Relaxed surfaces of Sr3CoON2 (P4/mmm)

Miller indices refer to the conventional cell with roughly a = 3.8 Å, c = 8.8 Å. A slab's termination, or an adsorbate's site, needn't be the most stable one. Unless it was free, the lattice is the bulk crystal's, which may come from another functional.

A (110) slab with H added as an adsorbate (Co6HN12O6Sr18, net moment 1 μB), relaxed in HSE06+D4 with the first 28 atoms held:
43
Lattice="10.3755 0 0 -4.8719 9.1605 0 0 0 20.7433" pbc="T T F"
Co 5.191 0.006 6.353
Co -2.433 4.586 6.353
N 3.668 0.917 6.487
Sr 8.282 1.258 6.482
Sr 1.376 2.29 6.545
Sr 4.846 3.322 6.482
N -0.912 3.67 6.486
N 6.42 5.498 6.486
Sr 0.658 5.839 6.481
Sr 4.128 6.87 6.545
Sr -2.778 7.903 6.481
N 1.839 8.25 6.487
O 0 0 6.635
O 2.752 4.58 6.635
Sr 3.565 0.972 9.122
N 8.084 1.373 9.122
O 1.374 2.288 9.122
Co 6.562 2.288 9.122
N 5.04 3.202 9.122
Sr -0.816 3.604 9.122
Sr 2.75 4.578 9.122
Sr 6.317 5.552 9.122
N 0.46 5.954 9.122
Co -1.062 6.868 9.122
O 4.126 6.868 9.122
N -2.583 7.782 9.122
Sr 1.936 8.184 9.122
Sr 5.502 9.158 9.122
O -0.005 0.018 11.59
Sr 1.437 2.25 11.625
O 2.73 4.567 11.589
N 3.685 0.895 11.693
Sr 8.243 1.205 11.706
Sr 4.871 3.345 11.727
N 6.345 5.531 11.7
Sr 0.681 5.891 11.706
Sr 4.162 6.844 11.667
Sr -2.791 7.864 11.73
N 1.79 8.266 11.701
N -0.862 3.628 11.819
Co 7.871 4.612 11.832
Co 5.173 0.006 11.891
H -0.738 3.563 12.846
